Relaxed structures from a DFT study of one Pd atom on free-standing graphene with a 21.8° tilt boundary of pentagons and heptagons

They can include metastable forms and reference structures, such as a clean host or a free molecule. Learned potentials proposed many of the starting structures, and made any amorphous part.

A slab (C96Pd), relaxed in r2SCAN+rVV10:
97
Lattice="13.051 0 0 0 19.346 0 0 0 14" pbc="T T F"
C 2.318 8.568 5.647
C 3.169 9.674 5.646
C 4.217 7.151 5.74
C 2.803 7.296 5.711
C 9.328 7.297 5.725
C 6.503 7.961 5.72
C 13.03 7.962 5.719
C 5.11 8.286 5.717
C 11.635 8.288 5.725
C 8.843 8.568 5.663
C 0.964 8.955 5.666
C 7.489 8.955 5.676
C 4.555 9.674 5.692
C 9.694 9.674 5.665
C 11.081 9.673 5.704
C 0.964 10.393 5.68
C 7.489 10.393 5.691
C 2.318 10.78 5.67
C 8.843 10.78 5.687
C 5.11 11.06 5.741
C 11.635 11.059 5.75
C 6.503 11.386 5.75
C 13.03 11.385 5.749
C 6.06 5.511 5.835
C 12.586 5.513 5.836
C 4.676 5.802 5.812
C 11.202 5.806 5.819
C 1.847 6.261 5.777
C 8.371 6.261 5.785
C 0.452 6.589 5.77
C 6.977 6.587 5.773
C 10.742 7.154 5.752
C 9.328 12.049 5.768
C 2.803 12.05 5.753
C 4.217 12.195 5.781
C 10.742 12.192 5.794
C 0.452 12.757 5.818
C 6.977 12.759 5.82
C 1.847 13.085 5.828
C 8.371 13.085 5.837
C 1.384 3.868 5.947
C 7.908 3.866 5.938
C -0.001 4.161 5.923
C 6.524 4.157 5.924
C 3.741 4.731 5.88
C 10.265 4.735 5.881
C 2.32 4.937 5.867
C 8.843 4.937 5.867
C 4.676 13.543 5.864
C 11.202 13.539 5.874
C 6.06 13.835 5.888
C 12.586 13.832 5.892
C 2.32 14.408 5.924
C 8.843 14.408 5.927
C 3.741 14.614 5.937
C 10.265 14.61 5.941
C 9.781 2.376 6.05
C 8.367 2.519 6.024
C 5.608 3.082 6.021
C 12.13 3.088 5.998
C 4.213 3.407 6.003
C 10.736 3.413 5.974
C -0.001 15.184 5.979
C 6.524 15.188 5.978
C 1.384 15.477 6.001
C 7.908 15.48 5.994
C 10.736 15.933 6.03
C 12.13 16.257 6.049
C 8.028 0.001 6.134
C 11.62 0.719 6.146
C 10.266 1.107 6.142
C 0.943 1.404 6.14
C 7.473 1.385 6.087
C 6.081 1.712 6.12
C 12.602 1.719 6.089
C 3.26 2.377 6.137
C 1.845 2.526 6.07
C 4.213 15.938 6.053
C 5.608 16.264 6.067
C 1.845 16.82 6.111
C 8.367 16.827 6.068
C 9.781 16.971 6.095
C 6.081 17.635 6.149
C 12.602 17.628 6.121
C 7.473 17.961 6.112
C 9.415 0.001 6.167
C 3.26 16.97 6.176
C 0.943 17.943 6.165
C 10.266 18.241 6.165
C 11.62 18.628 6.161
C 1.482 0.002 6.3
C 5.096 0.723 6.268
C 3.748 1.117 6.338
C 5.096 18.627 6.282
C 3.748 18.233 6.358
C 2.895 0.003 6.454
Pd 1.772 0.004 8.354

A slab (C96Pd), relaxed in r2SCAN+rVV10:
97
Lattice="13.051 0 0 0 19.346 0 0 0 14" pbc="T T F"
C 2.307 8.563 5.848
C 3.159 9.667 5.837
C 9.683 9.666 5.847
C 7.478 10.384 5.848
C 2.307 10.771 5.842
C 8.832 10.771 5.844
C 6.049 5.508 5.946
C 4.666 5.802 5.94
C 1.835 6.26 5.934
C 8.36 6.257 5.928
C 0.441 6.586 5.932
C 6.966 6.584 5.916
C 4.207 7.149 5.9
C 10.731 7.15 5.916
C 2.793 7.294 5.889
C 9.317 7.292 5.897
C 6.492 7.957 5.882
C 13.018 7.957 5.894
C 5.1 8.282 5.879
C 11.625 8.283 5.893
C 8.832 8.562 5.855
C 0.953 8.949 5.856
C 7.478 8.949 5.854
C 4.545 9.667 5.857
C 11.07 9.666 5.868
C 0.953 10.384 5.851
C 5.099 11.051 5.872
C 11.625 11.05 5.879
C 6.493 11.377 5.871
C 13.018 11.376 5.88
C 2.792 12.04 5.878
C 9.317 12.041 5.872
C 4.207 12.184 5.89
C 10.732 12.183 5.889
C 0.441 12.747 5.909
C 6.967 12.749 5.896
C 1.835 13.074 5.916
C 8.361 13.076 5.898
C 4.666 13.531 5.929
C 11.191 13.531 5.922
C 6.05 13.824 5.931
C 12.574 13.823 5.939
C 8.832 14.401 5.933
C 10.255 14.601 5.942
C 10.251 1.098 6.045
C 7.462 1.378 6.032
C 6.07 1.704 6.048
C 9.768 2.37 6.04
C 8.354 2.513 6.023
C 5.597 3.078 6.019
C 4.204 3.406 6.024
C 10.723 3.408 6.036
C 1.373 3.869 6.036
C 7.896 3.861 5.995
C 6.513 4.154 5.984
C 13.038 4.159 6.027
C 3.73 4.732 5.98
C 10.252 4.733 5.991
C 2.309 4.938 5.984
C 8.831 4.933 5.972
C 12.574 5.51 5.975
C 11.19 5.803 5.962
C 2.308 14.397 5.969
C 3.73 14.601 5.973
C 6.514 15.179 5.969
C 13.039 15.175 5.985
C 1.373 15.465 6.011
C 7.898 15.472 5.964
C 4.203 15.926 6.03
C 10.726 15.926 5.977
C 5.597 16.253 6.02
C 12.119 16.25 6.003
C 8.356 16.82 5.989
C 9.77 16.963 5.991
C 12.592 17.621 6.045
C 7.464 17.953 6.019
C 10.255 18.234 6.015
C 11.609 18.62 6.037
C 8.016 19.338 6.029
C 9.402 19.338 6.026
C 5.086 0.71 6.103
C 11.604 0.711 6.06
C 3.733 1.097 6.14
C 12.58 1.714 6.1
C 3.249 2.373 6.085
C 1.842 2.532 6.098
C 12.115 3.085 6.061
C 1.833 16.809 6.077
C 3.248 16.959 6.099
C 6.072 17.627 6.051
C 0.934 17.932 6.101
C 5.089 18.619 6.116
C 0.934 1.391 6.163
C 3.736 18.23 6.165
C 1.488 19.323 6.19
C 2.891 19.335 6.197
Pd 1.038 0.677 8.163

A slab (C96Pd), relaxed in r2SCAN+rVV10:
97
Lattice="13.051 0 0 0 19.346 0 0 0 14" pbc="T T F"
C 10.254 4.745 5.948
C 8.831 4.945 5.942
C 6.048 5.521 5.942
C 12.573 5.523 5.949
C 4.665 5.815 5.941
C 11.19 5.815 5.934
C 1.834 6.272 5.931
C 8.36 6.27 5.915
C 0.44 6.599 5.925
C 6.966 6.597 5.912
C 4.206 7.162 5.907
C 10.731 7.163 5.907
C 2.792 7.306 5.897
C 9.316 7.305 5.893
C 6.492 7.969 5.891
C 13.017 7.97 5.899
C 5.098 8.295 5.891
C 11.623 8.295 5.899
C 2.306 8.575 5.863
C 8.831 8.575 5.867
C 0.952 8.961 5.872
C 7.477 8.962 5.87
C 3.158 9.679 5.856
C 4.544 9.679 5.875
C 9.682 9.679 5.868
C 11.069 9.68 5.887
C 0.952 10.397 5.874
C 7.477 10.397 5.873
C 2.306 10.783 5.865
C 8.831 10.783 5.874
C 5.099 11.063 5.892
C 11.623 11.063 5.907
C 6.491 11.389 5.895
C 13.017 11.388 5.906
C 2.792 12.052 5.899
C 9.316 12.053 5.907
C 4.206 12.196 5.908
C 10.73 12.196 5.923
C 0.44 12.759 5.936
C 6.965 12.761 5.92
C 1.834 13.085 5.936
C 8.358 13.088 5.93
C 4.665 13.543 5.938
C 6.048 13.837 5.943
C 8.015 0.008 6.008
C 9.401 0.007 6.003
C 11.608 0.726 6.016
C 10.254 1.112 5.995
C 7.463 1.393 6.004
C 6.071 1.719 6.037
C 12.591 1.724 6.031
C 9.769 2.383 5.98
C 8.355 2.526 5.981
C 5.596 3.092 6.015
C 12.118 3.095 5.997
C 4.202 3.42 6.026
C 10.725 3.42 5.974
C 1.371 3.881 6.011
C 7.897 3.874 5.965
C 6.513 4.167 5.971
C 13.038 4.17 5.987
C 3.729 4.745 5.979
C 2.308 4.949 5.976
C 11.189 13.543 5.96
C 12.573 13.836 5.971
C 2.308 14.408 5.977
C 8.83 14.413 5.965
C 3.729 14.614 5.971
C 10.251 14.613 5.981
C 6.512 15.192 5.972
C 13.037 15.187 6.015
C 1.372 15.477 6.023
C 7.895 15.485 5.981
C 4.203 15.94 6.007
C 10.722 15.938 6.017
C 5.596 16.268 6.002
C 12.114 16.261 6.042
C 8.354 16.833 6.003
C 9.767 16.976 6.017
C 6.069 17.641 6.027
C 7.461 17.968 6.011
C 10.25 18.248 6.018
C 11.604 18.635 6.034
C 5.088 0.726 6.097
C 3.735 1.115 6.146
C 0.932 1.414 6.086
C 3.247 2.386 6.087
C 1.832 2.536 6.067
C 1.84 16.814 6.079
C 3.248 16.972 6.065
C 12.579 17.632 6.077
C 0.932 17.954 6.143
C 3.733 18.248 6.118
C 5.085 18.635 6.081
C 1.487 0.022 6.17
C 2.891 0.01 6.177
Pd 1.06 18.688 8.144

A slab (C96Pd), relaxed in r2SCAN+rVV10:
97
Lattice="13.051 0 0 0 19.346 0 0 0 14" pbc="T T F"
Pd 0.209 18.046 5.849
C 12.593 17.627 7.848
C 0.954 17.965 7.849
C 10.254 18.245 7.827
C 11.607 18.638 7.827
C 1.504 0.019 7.873
C 2.892 0.007 7.857
C 8.02 0.004 7.898
C 9.406 0.005 7.85
C 5.093 0.723 7.892
C 11.613 0.726 7.878
C 3.74 1.111 7.876
C 10.258 1.11 7.88
C 0.944 1.396 7.919
C 7.469 1.389 7.936
C 6.076 1.715 7.936
C 12.601 1.717 7.931
C 3.252 2.381 7.927
C 9.775 2.379 7.944
C 1.84 2.527 7.945
C 10.729 15.931 7.938
C 12.12 16.246 7.924
C 1.851 16.814 7.91
C 8.362 16.829 7.931
C 3.258 16.97 7.91
C 9.774 16.972 7.892
C 6.077 17.637 7.926
C 7.468 17.964 7.919
C 3.74 18.245 7.871
C 5.091 18.631 7.89
C 8.361 2.522 7.961
C 5.602 3.088 7.969
C 12.127 3.088 7.976
C 4.209 3.416 7.971
C 10.733 3.414 7.986
C 1.379 3.872 7.992
C 7.903 3.87 8.001
C 6.519 4.163 8.006
C 13.045 4.163 8.008
C 3.736 4.74 8.017
C 10.261 4.738 8.029
C 2.315 4.942 8.024
C 8.839 4.94 8.033
C 6.056 5.517 8.042
C 12.581 5.517 8.047
C 4.672 5.81 8.048
C 4.673 13.539 8.049
C 11.197 13.538 8.044
C 6.056 13.833 8.038
C 12.581 13.83 8.04
C 2.316 14.406 8.025
C 8.838 14.407 8.014
C 3.738 14.61 8.015
C 10.259 14.607 8.003
C 6.521 15.187 7.997
C 13.045 15.181 7.99
C 1.381 15.476 7.981
C 7.904 15.48 7.982
C 4.213 15.934 7.963
C 5.605 16.263 7.96
C 11.197 5.809 8.057
C 1.842 6.266 8.067
C 8.367 6.265 8.071
C 0.448 6.593 8.075
C 6.973 6.593 8.074
C 4.213 7.158 8.085
C 10.738 7.157 8.09
C 2.799 7.301 8.1
C 9.324 7.3 8.103
C 6.499 7.965 8.101
C 13.025 7.964 8.105
C 5.106 8.29 8.101
C 11.632 8.29 8.106
C 2.313 8.57 8.142
C 8.839 8.57 8.14
C 0.96 8.957 8.137
C 7.485 8.957 8.132
C 4.552 9.674 8.123
C 9.69 9.674 8.147
C 11.077 9.674 8.124
C 0.96 10.392 8.14
C 7.485 10.392 8.131
C 2.314 10.779 8.148
C 8.839 10.778 8.139
C 5.106 11.059 8.104
C 11.631 11.058 8.105
C 6.499 11.384 8.101
C 13.025 11.384 8.108
C 2.8 12.048 8.108
C 9.324 12.048 8.098
C 4.214 12.192 8.089
C 10.738 12.191 8.085
C 0.449 12.754 8.079
C 6.973 12.756 8.07
C 1.843 13.082 8.074
C 8.367 13.083 8.062
C 3.166 9.674 8.151

A slab (C96), relaxed in r2SCAN+rVV10:
96
Lattice="13.051 0 0 0 19.346 0 0 0 14" pbc="T T F"
C 9.327 7.299 6.948
C 6.502 7.963 6.948
C 13.028 7.963 6.945
C 5.109 8.289 6.948
C 11.635 8.289 6.942
C 2.317 8.569 6.926
C 8.842 8.569 6.92
C 0.963 8.956 6.926
C 7.488 8.956 6.924
C 3.168 9.674 6.92
C 4.555 9.674 6.933
C 9.694 9.674 6.912
C 11.08 9.674 6.926
C 0.963 10.392 6.922
C 7.488 10.392 6.919
C 2.317 10.778 6.919
C 8.842 10.778 6.912
C 5.109 11.059 6.939
C 11.635 11.059 6.932
C 6.502 11.384 6.936
C 13.028 11.384 6.933
C 2.802 12.049 6.937
C 9.327 12.049 6.931
C 4.216 12.192 6.945
C 10.742 12.192 6.938
C 0.451 12.757 6.947
C 1.502 0.001 7.033
C 2.888 0.001 7.036
C 5.094 0.719 7.041
C 3.74 1.105 7.037
C 0.947 1.385 7.034
C 6.08 1.711 7.041
C 12.605 1.711 7.047
C 3.255 2.376 7.028
C 1.84 2.518 7.025
C 8.366 2.519 7.048
C 5.606 3.084 7.027
C 12.131 3.084 7.033
C 4.212 3.412 7.021
C 10.737 3.412 7.035
C 1.381 3.867 7.012
C 7.907 3.867 7.024
C 6.523 4.16 7.015
C 13.049 4.16 7.01
C 3.739 4.736 7.002
C 10.265 4.736 7.007
C 2.317 4.938 6.997
C 8.843 4.938 7.004
C 6.059 5.514 6.992
C 12.584 5.514 6.988
C 4.675 5.808 6.986
C 11.201 5.808 6.984
C 1.845 6.263 6.972
C 8.37 6.263 6.974
C 0.451 6.59 6.967
C 6.977 6.59 6.97
C 4.216 7.156 6.962
C 10.742 7.155 6.957
C 2.802 7.299 6.952
C 6.977 12.757 6.95
C 1.845 13.085 6.951
C 8.37 13.085 6.95
C 4.675 13.54 6.964
C 11.201 13.54 6.957
C 6.059 13.833 6.969
C 12.584 13.833 6.962
C 2.317 14.41 6.974
C 8.843 14.41 6.975
C 3.74 14.611 6.98
C 10.265 14.611 6.978
C 6.523 15.188 6.992
C 13.049 15.188 6.985
C 1.381 15.481 6.99
C 7.907 15.481 6.998
C 4.212 15.936 7.003
C 10.737 15.936 7.008
C 5.606 16.263 7.01
C 12.131 16.264 7.009
C 1.84 16.829 7.01
C 8.366 16.829 7.027
C 3.254 16.972 7.017
C 9.78 16.972 7.039
C 6.08 17.636 7.031
C 12.605 17.636 7.033
C 0.947 17.962 7.025
C 7.473 17.962 7.041
C 3.74 18.242 7.034
C 5.094 18.629 7.039
C 8.027 0.001 7.064
C 9.414 0.001 7.088
C 11.619 0.719 7.074
C 10.265 1.105 7.087
C 7.473 1.385 7.052
C 9.78 2.376 7.061
C 10.265 18.242 7.076
C 11.619 18.629 7.067
